Relaxed structures: Cu(111) on Y2SiO5(001) (X2 oxyorthosilicate structure)

The metal film is strained to fit the substrate, and the learned potential PET-MAD placed it. DFT then relaxed the substrate's upper half and the film's two nearest planes, with the rest of the film rigid.

The substrate's slab alone (40 O, 8 Si and 16 Y atoms), relaxed in r2SCAN+rVV10:
64
Lattice="-2.8204 6.0694 0 -13.0612 -6.0694 0 0 0 26.9385" pbc="T T F"
O -8.947 -0.247 5.5
O -1.006 -0.247 5.5
Y -14.642 -1.059 5.669
Y -6.701 -1.059 5.669
O -13.717 -2.97 5.752
O -8.597 3.099 5.752
O -11.09 -5.138 6.25
O -5.97 0.931 6.25
O -10.925 -1.92 6.462
Y -9.966 1.644 6.514
Y -2.025 1.644 6.514
O -5.805 4.149 6.462
Si -9.483 -1.318 6.63
Si -4.363 4.751 6.63
O -8.233 -2.395 6.711
O -3.113 3.675 6.711
Y -12.323 -3.008 7.683
Si -13.267 0.547 7.696
Si -5.326 0.547 7.696
Y -7.203 3.062 7.683
O -13.658 -1.07 7.769
O -5.717 -1.07 7.769
O -11.691 0.838 7.825
O -3.75 0.838 7.825
O -9.261 -0.473 8.027
O -1.32 -0.473 8.027
O -9.256 2.332 8.432
O -1.315 2.332 8.432
O -11.341 -4.798 8.832
O -6.22 1.272 8.832
Y -7.558 -1.705 9.018
Y -2.437 4.365 9.018
Y -10.282 0.82 9.632
Y -2.341 0.82 9.632
O -11.735 -2.318 9.757
O -6.615 3.751 9.757
O -8.624 -3.265 10.244
O -3.503 2.805 10.244
O -8.608 -0.451 10.629
O -3.487 5.618 10.629
O -14.128 -1.785 10.864
O -6.187 -1.785 10.864
Si -12.539 -1.532 10.92
Si -4.598 -1.532 10.92
O -12.133 0.084 10.855
O -4.192 0.084 10.855
Y -10.678 -4.023 10.982
Y -5.558 2.046 10.982
Si -8.376 0.364 12.038
Si -0.435 0.364 12.038
O -9.621 1.449 11.966
O -1.68 1.449 11.966
O -12.049 -5.124 12.223
Y -7.911 -2.611 12.167
O -6.929 0.946 12.223
Y -2.791 3.458 12.167
O -11.82 -1.95 12.324
O -6.699 4.119 12.324
O -9.266 -4.092 12.905
O -4.146 1.977 12.905
Y -11.157 0.069 12.951
Y -3.216 0.069 12.951
O -8.922 -0.717 13.157
O -3.802 5.353 13.157

The strained film alone (68 Cu atoms), relaxed in r2SCAN+rVV10:
68
Lattice="-2.8204 6.0694 0 -13.0612 -6.0694 0 0 0 26.9385" pbc="T T F"
Cu -11.325 -3.805 15.5
Cu -8.855 -3.091 15.5
Cu -6.384 -2.377 15.5
Cu -13.089 -2.02 15.5
Cu -3.913 -1.663 15.5
Cu -10.618 -1.306 15.5
Cu -8.148 -0.592 15.5
Cu -14.853 -0.235 15.5
Cu -5.677 0.122 15.5
Cu -12.382 0.479 15.5
Cu -3.206 0.836 15.5
Cu -9.911 1.193 15.5
Cu -0.735 1.55 15.5
Cu -7.44 1.907 15.5
Cu -4.97 2.621 15.5
Cu -2.499 3.335 15.5
Cu -4.263 5.12 15.5
Cu -12.359 -4.864 17.514
Cu -9.888 -4.149 17.514
Cu -7.417 -3.435 17.514
Cu -14.123 -3.078 17.514
Cu -11.652 -2.364 17.514
Cu -9.181 -1.65 17.514
Cu -6.71 -0.936 17.514
Cu -13.415 -0.579 17.514
Cu -4.239 -0.222 17.514
Cu -10.945 0.135 17.514
Cu -1.768 0.492 17.514
Cu -8.474 0.849 17.514
Cu -6.003 1.563 17.514
Cu -3.532 2.277 17.514
Cu -7.767 3.348 17.514
Cu -5.296 4.062 17.514
Cu -2.825 4.776 17.514
Cu -12.686 -3.422 19.541
Cu -10.215 -2.708 19.541
Cu -7.744 -1.994 19.541
Cu -14.449 -1.637 19.541
Cu -5.273 -1.28 19.541
Cu -11.979 -0.923 19.541
Cu -2.802 -0.566 19.541
Cu -9.508 -0.209 19.541
Cu -0.331 0.148 19.541
Cu -7.037 0.505 19.541
Cu -13.742 0.862 19.541
Cu -4.566 1.219 19.541
Cu -11.271 1.577 19.541
Cu -2.095 1.934 19.541
Cu -8.801 2.291 19.541
Cu -6.33 3.005 19.541
Cu -3.859 3.719 19.541
Cu -13.745 -4.493 21.597
Cu -11.274 -3.779 21.597
Cu -8.803 -3.065 21.597
Cu -6.332 -2.351 21.597
Cu -13.038 -1.994 21.597
Cu -3.862 -1.637 21.597
Cu -10.567 -1.28 21.597
Cu -8.096 -0.566 21.597
Cu -14.802 -0.209 21.597
Cu -5.625 0.148 21.597
Cu -12.331 0.505 21.597
Cu -3.155 0.862 21.597
Cu -9.86 1.22 21.597
Cu -7.389 1.934 21.597
Cu -4.918 2.648 21.597
Cu -2.447 3.362 21.597
Cu -4.211 5.147 21.597
